Relaxed point defects in GaZn2NO2 (Cmc21)

Each is one defect in a periodic cell, named by the atoms that it adds and removes. Nearby atoms may have rearranged, and its site needn't be the most stable one. Unless it was free, the lattice is the bulk crystal's, which may come from another functional.

Ga in place of one N atom (Ga13N11O24Zn24, charge -1, atomic moments summing to 0.8 μB), loosely relaxed in r2SCAN:
72
Lattice="-9.6126 0 0 -4.8063 -8.3797 0 0 0 10.4171" pbc="T T T"
Zn -8.067 -0.991 0.047
Zn -4.783 -0.988 0.055
Zn -1.501 -0.998 0.067
Ga -9.668 -3.333 1.846
N -6.404 -3.839 1.884
N -3.235 -3.839 1.889
O -11.198 -6.486 2.003
O -8.049 -6.484 1.987
O -4.81 -6.435 2.01
O -4.815 -0.975 2.022
O -7.936 -0.784 2.016
O -1.742 -0.71 2.007
Zn -6.457 -1.968 2.539
Zn -3.151 -1.96 2.537
Zn -9.613 -7.512 2.62
Zn -12.811 -7.362 2.635
Ga -7.99 -4.682 2.627
Ga -4.822 -4.603 2.587
Zn -6.441 -7.314 2.667
Ga -11.313 -4.7 2.688
Zn -9.667 -1.383 2.921
N -4.804 -4.612 4.5
O -12.825 -7.469 4.608
O -9.612 -7.524 4.607
O -6.393 -7.461 4.634
N -11.252 -4.649 4.593
N -7.977 -4.639 4.555
O -6.388 -1.958 4.578
O -3.211 -1.961 4.584
O -9.604 -1.828 4.888
Ga -9.608 -3.769 5.115
Zn -11.196 -6.509 5.213
Zn -8.029 -6.494 5.199
Zn -4.796 -6.456 5.232
Ga -6.389 -3.789 5.185
Ga -3.228 -3.785 5.205
Zn -4.797 -0.982 5.252
Zn -7.895 -0.91 5.275
Zn -1.703 -0.909 5.277
N -9.609 -3.845 7.048
N -6.382 -3.798 7.089
N -3.223 -3.801 7.106
O -11.212 -6.52 7.207
O -8.013 -6.521 7.195
O -4.803 -6.476 7.243
O -7.935 -0.889 7.219
O -4.801 -0.947 7.225
O -1.666 -0.896 7.22
Zn -9.608 -1.921 7.565
Ga -11.224 -4.653 7.7
Ga -7.988 -4.656 7.685
Ga -4.806 -4.621 7.809
Zn -6.406 -1.963 7.832
Zn -3.202 -1.962 7.837
Zn -12.817 -7.459 7.912
Zn -9.612 -7.486 7.87
Zn -6.41 -7.462 7.903
O -9.588 -1.828 9.522
N -7.958 -4.658 9.574
N -11.228 -4.649 9.594
N -4.793 -4.605 9.717
O -9.604 -7.52 9.839
O -6.409 -1.958 9.843
O -3.168 -1.961 9.845
O -12.8 -7.487 9.87
O -6.398 -7.496 9.855
Ga -9.58 -3.746 10.086
Zn -11.183 -6.451 10.394
Zn -8.011 -6.461 10.39
Zn -4.801 -6.467 10.395
Ga -6.424 -3.822 10.377
Ga -3.159 -3.821 10.381

Ga in place of one Zn atom (Ga13N12O24Zn23, charge +1), loosely relaxed in r2SCAN:
72
Lattice="-9.6126 0 0 -4.8063 -8.3797 0 0 0 10.4171" pbc="T T T"
Zn -8.001 -0.957 0.038
Zn -1.596 -0.957 0.04
Zn -4.799 -0.941 0.049
O -4.811 -6.455 1.89
N -9.615 -3.791 1.899
N -6.411 -3.794 1.899
N -3.206 -3.793 1.9
O -11.225 -6.454 1.996
O -8.011 -6.453 1.997
O -8.014 -0.905 2.003
O -4.807 -0.911 2.018
O -1.6 -0.9 2.006
Zn -12.807 -7.452 2.645
Zn -9.619 -7.444 2.641
Ga -11.213 -4.603 2.588
Ga -8.016 -4.602 2.588
Ga -4.809 -4.582 2.585
Zn -9.615 -1.934 2.595
Zn -6.412 -1.931 2.595
Zn -3.203 -1.93 2.595
Zn -6.432 -7.449 2.652
N -11.213 -4.586 4.505
N -8.007 -4.586 4.505
N -4.804 -4.595 4.496
O -12.82 -7.471 4.611
O -9.611 -7.47 4.617
O -6.402 -7.47 4.616
O -9.606 -1.924 4.614
O -6.402 -1.929 4.613
O -3.196 -1.93 4.614
Zn -11.21 -6.445 5.185
Zn -8.012 -6.444 5.186
Zn -4.803 -6.447 5.188
Ga -9.609 -3.773 5.187
Ga -6.406 -3.775 5.189
Ga -3.2 -3.776 5.189
Zn -8.002 -0.94 5.248
Zn -4.797 -0.937 5.243
Zn -1.594 -0.941 5.251
N -9.615 -3.794 7.109
N -6.406 -3.802 7.115
N -3.212 -3.801 7.116
O -11.223 -6.456 7.221
O -8.014 -6.454 7.223
O -4.812 -6.461 7.229
O -8.009 -0.907 7.235
O -4.806 -0.91 7.222
O -1.605 -0.907 7.237
Zn -12.813 -7.446 7.818
Zn -9.619 -7.448 7.835
Zn -6.424 -7.445 7.817
Ga -11.214 -4.604 7.789
Ga -8.016 -4.604 7.79
Ga -4.809 -4.614 7.78
Zn -9.614 -1.938 7.789
Zn -6.404 -1.936 7.778
Zn -3.211 -1.936 7.783
N -4.805 -4.666 9.74
N -11.214 -4.588 9.71
N -8.008 -4.588 9.711
O -9.612 -7.478 9.823
O -9.607 -1.921 9.816
O -6.398 -1.933 9.814
O -3.203 -1.934 9.817
O -12.902 -7.424 9.856
O -6.323 -7.425 9.857
Ga -4.807 -6.457 10.397
Zn -11.189 -6.438 10.401
Zn -8.032 -6.438 10.4
Ga -9.61 -3.772 10.398
Ga -6.423 -3.768 10.404
Ga -3.185 -3.77 10.406

O in place of one N atom (Ga26N25O53Zn52, charge +1), relaxed in r2SCAN:
156
Lattice="8.0105 -8.3797 -5.2086 8.0105 8.3797 -5.2086 12.8168 0 5.2086" pbc="T T T"
O 14.418 -0.929 -8.412
O 17.627 -0.93 -8.411
O 16.022 1.914 -8.41
Zn 12.797 -1.922 -7.822
Zn 16.022 -1.838 -7.795
Zn 14.416 0.936 -7.779
Zn 17.631 0.935 -7.782
Ga 12.821 3.77 -7.834
N 11.223 -4.582 -5.914
N 14.432 -4.582 -5.923
N 9.615 3.788 -5.89
N 12.819 3.789 -5.912
N 16.024 3.787 -5.911
O 9.616 -1.931 -5.804
O 12.824 -1.927 -5.803
O 16.02 -1.936 -5.817
O 19.222 -1.927 -5.805
O 22.425 -1.932 -5.81
O 11.22 0.898 -5.793
O 14.421 0.9 -5.801
O 17.62 0.898 -5.803
O 20.827 0.908 -5.79
O 24.029 0.907 -5.795
O 11.224 6.453 -5.804
Zn 11.224 -6.441 -5.227
Ga 9.614 -3.777 -5.226
Ga 12.817 -3.771 -5.221
Ga 16.02 -3.775 -5.213
Ga 19.226 -3.772 -5.226
Zn 8.01 -0.955 -5.172
Zn 11.215 -0.949 -5.163
Zn 14.416 -0.933 -5.153
Zn 17.628 -0.936 -5.159
Zn 20.832 -0.938 -5.171
Zn 24.022 -0.938 -5.18
Zn 9.617 1.91 -5.249
Zn 12.821 1.93 -5.231
Zn 16.022 1.929 -5.226
Zn 19.221 1.925 -5.224
Zn 22.43 1.93 -5.221
Ga 11.227 4.61 -5.236
Ga 14.423 4.602 -5.23
Zn 9.635 7.451 -5.188
N 6.412 -3.798 -3.306
N 9.615 -3.799 -3.306
N 12.818 -3.795 -3.306
N 16.02 -3.789 -3.304
N 19.224 -3.795 -3.312
N 22.433 -3.791 -3.309
O 8.011 4.569 -3.317
N 11.203 4.6 -3.314
N 14.415 4.586 -3.308
N 17.627 4.583 -3.302
N 20.827 4.593 -3.288
O 11.217 -6.457 -3.201
O 14.422 -6.445 -3.199
O 17.62 -6.446 -3.202
O 8.014 -0.912 -3.193
O 11.212 -0.913 -3.187
O 14.417 -0.905 -3.183
O 17.617 -0.908 -3.187
O 20.823 -0.91 -3.193
O 24.027 -0.907 -3.198
O 6.432 1.942 -3.205
O 9.594 1.942 -3.21
O 12.805 1.931 -3.202
O 16.014 1.927 -3.199
O 19.219 1.926 -3.19
O 22.425 1.927 -3.187
O 25.633 1.919 -3.201
O 12.821 7.482 -3.191
Zn 12.822 -7.43 -2.559
Zn 16.021 -7.438 -2.564
Ga 8.013 -4.613 -2.623
Ga 11.215 -4.609 -2.618
Ga 14.418 -4.602 -2.612
Ga 17.624 -4.602 -2.618
Ga 20.828 -4.604 -2.625
Zn 6.414 -1.939 -2.62
Zn 9.611 -1.943 -2.615
Zn 12.818 -1.937 -2.611
Zn 16.016 -1.93 -2.607
Zn 19.223 -1.934 -2.623
Zn 22.424 -1.93 -2.621
Zn 4.809 0.93 -2.57
Zn 8.015 0.917 -2.557
Zn 11.213 0.928 -2.574
Zn 14.41 0.945 -2.561
Zn 17.613 0.938 -2.561
Zn 20.82 0.931 -2.567
Zn 24.03 0.936 -2.566
Ga 6.346 3.74 -2.606
Ga 9.674 3.737 -2.605
Ga 12.818 3.775 -2.624
Ga 16.019 3.774 -2.625
Ga 19.223 3.77 -2.623
Ga 22.432 3.772 -2.623
Zn 14.423 6.448 -2.628
Zn 17.625 6.447 -2.632
Zn 11.24 6.456 -2.613
N 11.218 -4.593 -0.695
N 14.419 -4.586 -0.693
N 17.623 -4.587 -0.701
N 20.83 -4.587 -0.706
N 9.599 3.796 -0.714
N 12.811 3.791 -0.706
N 16.018 3.79 -0.703
N 19.224 3.789 -0.681
O 19.225 -7.47 -0.589
O 6.41 -1.929 -0.595
O 9.616 -1.93 -0.589
O 12.815 -1.927 -0.585
O 16.02 -1.93 -0.586
O 19.225 -1.933 -0.598
O 1.608 0.912 -0.587
O 4.815 0.914 -0.593
O 8.008 0.906 -0.586
O 11.206 0.913 -0.595
O 14.415 0.904 -0.583
O 17.622 0.903 -0.58
O 20.828 0.897 -0.585
O 17.618 6.45 -0.601
O 20.828 6.447 -0.556
Ga 20.829 4.605 -0.097
Zn 17.619 -6.447 -0.021
Zn 20.828 -6.444 -0.021
Ga 9.614 -3.78 -0.018
Ga 12.815 -3.774 -0.008
Ga 16.022 -3.777 -0.011
Ga 19.227 -3.779 -0.017
Zn 4.818 -0.93 0.041
Zn 8.014 -0.945 0.043
Zn 11.215 -0.932 0.041
Zn 14.42 -0.941 0.045
Zn 17.627 -0.948 0.038
Zn 6.412 1.93 -0.008
Zn 9.608 1.925 -0.01
Zn 12.815 1.928 -0.02
Zn 16.016 1.927 -0.022
Zn 19.228 1.912 -0.034
Ga 14.415 4.604 -0.02
Ga 17.61 4.61 -0.027
Zn 19.204 7.451 0.019
N 16.021 -3.796 1.911
N 17.634 4.601 1.893
O 8.013 -0.904 2.019
O 11.218 -0.901 2.025
O 14.423 -0.904 2.03
O 17.632 -0.908 2.017
O 12.821 1.928 2.006
O 16.035 1.934 2.008
Zn 12.818 -1.918 2.586
Zn 16.028 -1.931 2.584
Zn 14.426 0.949 2.64
Zn 11.213 0.951 2.639
Ga 16.018 3.778 2.585

N in place of one O atom (Ga26N27O51Zn52, charge -1), relaxed in r2SCAN:
156
Lattice="8.0105 -8.3797 -5.2086 8.0105 8.3797 -5.2086 12.8168 0 5.2086" pbc="T T T"
O 14.389 -0.927 -8.391
O 17.648 -0.929 -8.39
N 16.019 1.911 -8.42
Zn 12.8 -1.933 -7.829
Zn 16.018 -1.911 -7.84
Zn 14.471 0.968 -7.799
Zn 17.561 0.964 -7.791
Ga 12.828 3.774 -7.847
N 11.211 -4.597 -5.917
N 14.418 -4.591 -5.918
N 9.613 3.797 -5.916
N 12.819 3.798 -5.922
N 16.024 3.818 -5.906
O 9.61 -1.931 -5.814
O 12.806 -1.94 -5.802
O 16.018 -1.933 -5.805
O 19.232 -1.934 -5.804
O 22.437 -1.929 -5.81
O 11.201 0.902 -5.791
O 14.394 0.893 -5.776
O 17.644 0.894 -5.771
O 20.838 0.904 -5.792
O 24.036 0.91 -5.798
O 11.208 6.457 -5.809
Zn 16.018 1.929 -5.288
Zn 8.009 -6.455 -5.154
Zn 11.188 -6.459 -5.213
Ga 9.602 -3.787 -5.225
Ga 12.811 -3.788 -5.23
Ga 16.019 -3.778 -5.236
Ga 19.229 -3.781 -5.237
Zn 8.009 -0.951 -5.174
Zn 11.209 -0.948 -5.169
Zn 14.412 -0.945 -5.18
Zn 17.623 -0.943 -5.177
Zn 20.833 -0.942 -5.175
Zn 24.04 -0.934 -5.176
Zn 9.606 1.938 -5.234
Zn 12.816 1.935 -5.245
Zn 19.225 1.931 -5.238
Zn 22.436 1.929 -5.224
Ga 11.219 4.61 -5.24
Ga 14.423 4.611 -5.24
Zn 9.606 7.461 -5.153
N 6.408 -3.765 -3.31
N 9.618 -3.768 -3.309
N 12.821 -3.798 -3.311
N 16.021 -3.799 -3.316
N 19.222 -3.798 -3.32
N 22.433 -3.798 -3.322
N 8.009 4.594 -3.313
N 11.22 4.587 -3.318
N 14.422 4.59 -3.314
N 17.629 4.591 -3.311
N 20.829 4.593 -3.31
O 11.242 -6.456 -3.196
O 14.431 -6.454 -3.203
O 17.625 -6.45 -3.22
O 8.01 -0.891 -3.196
O 11.219 -0.902 -3.192
O 14.421 -0.919 -3.194
O 17.621 -0.914 -3.191
O 20.823 -0.911 -3.196
O 24.015 -0.908 -3.196
O 6.401 1.932 -3.206
O 9.608 1.935 -3.206
O 12.816 1.928 -3.208
O 16.023 1.93 -3.223
O 19.231 1.931 -3.201
O 22.418 1.927 -3.197
O 25.599 1.927 -3.202
O 12.832 7.475 -3.19
Zn 12.821 -7.436 -2.565
Zn 16.033 -7.434 -2.565
Ga 8.013 -4.671 -2.645
Ga 11.205 -4.61 -2.632
Ga 14.419 -4.607 -2.624
Ga 17.623 -4.608 -2.628
Ga 20.827 -4.608 -2.636
Zn 6.411 -1.925 -2.624
Zn 9.606 -1.93 -2.628
Zn 12.816 -1.94 -2.631
Zn 16.021 -1.943 -2.628
Zn 19.223 -1.942 -2.629
Zn 22.422 -1.943 -2.628
Zn 4.796 0.942 -2.567
Zn 8.005 0.95 -2.572
Zn 11.213 0.944 -2.582
Zn 14.426 0.937 -2.601
Zn 17.621 0.943 -2.593
Zn 20.82 0.933 -2.566
Zn 24.028 0.937 -2.564
Ga 6.406 3.783 -2.63
Ga 9.613 3.788 -2.634
Ga 12.82 3.775 -2.638
Ga 16.025 3.772 -2.639
Ga 19.228 3.778 -2.627
Ga 22.43 3.778 -2.629
Zn 11.23 6.448 -2.623
Zn 14.429 6.446 -2.63
Zn 17.637 6.447 -2.624
N 11.217 -4.586 -0.707
N 14.421 -4.59 -0.703
N 17.627 -4.591 -0.708
N 20.828 -4.59 -0.73
N 9.614 3.795 -0.715
N 12.821 3.794 -0.719
N 16.025 3.789 -0.715
N 19.227 3.794 -0.705
O 19.214 -7.482 -0.636
O 6.404 -1.911 -0.595
O 9.615 -1.915 -0.599
O 12.818 -1.929 -0.605
O 16.026 -1.931 -0.603
O 19.226 -1.929 -0.608
O 1.611 0.896 -0.633
O 4.801 0.909 -0.59
O 8.008 0.909 -0.592
O 11.215 0.911 -0.601
O 14.421 0.902 -0.613
O 17.627 0.904 -0.606
O 20.824 0.901 -0.587
O 17.627 6.453 -0.599
O 20.824 6.458 -0.595
Zn 17.649 -6.455 -0.012
Ga 9.614 -3.771 -0.027
Ga 12.816 -3.776 -0.023
Ga 16.027 -3.781 -0.021
Ga 19.236 -3.785 -0.016
Zn 4.796 -0.936 0.041
Zn 8.013 -0.939 0.039
Zn 11.219 -0.935 0.026
Zn 14.422 -0.942 0.02
Zn 17.631 -0.943 0.03
Zn 6.4 1.93 -0.021
Zn 9.613 1.935 -0.032
Zn 12.823 1.933 -0.042
Zn 16.023 1.926 -0.038
Zn 19.226 1.931 -0.026
Ga 14.424 4.599 -0.031
Ga 17.623 4.607 -0.024
Ga 20.828 4.612 -0.023
Zn 19.228 7.464 0.055
N 16.02 -3.789 1.898
N 17.618 4.585 1.896
O 8.022 -0.903 2.018
O 11.221 -0.907 1.999
O 14.418 -0.91 1.995
O 17.618 -0.897 2.009
O 12.821 1.929 1.975
O 16.021 1.927 1.986
Zn 12.818 -1.925 2.59
Zn 16.02 -1.928 2.584
Zn 11.224 0.945 2.62
Zn 14.415 0.94 2.624
Ga 16.019 3.769 2.582
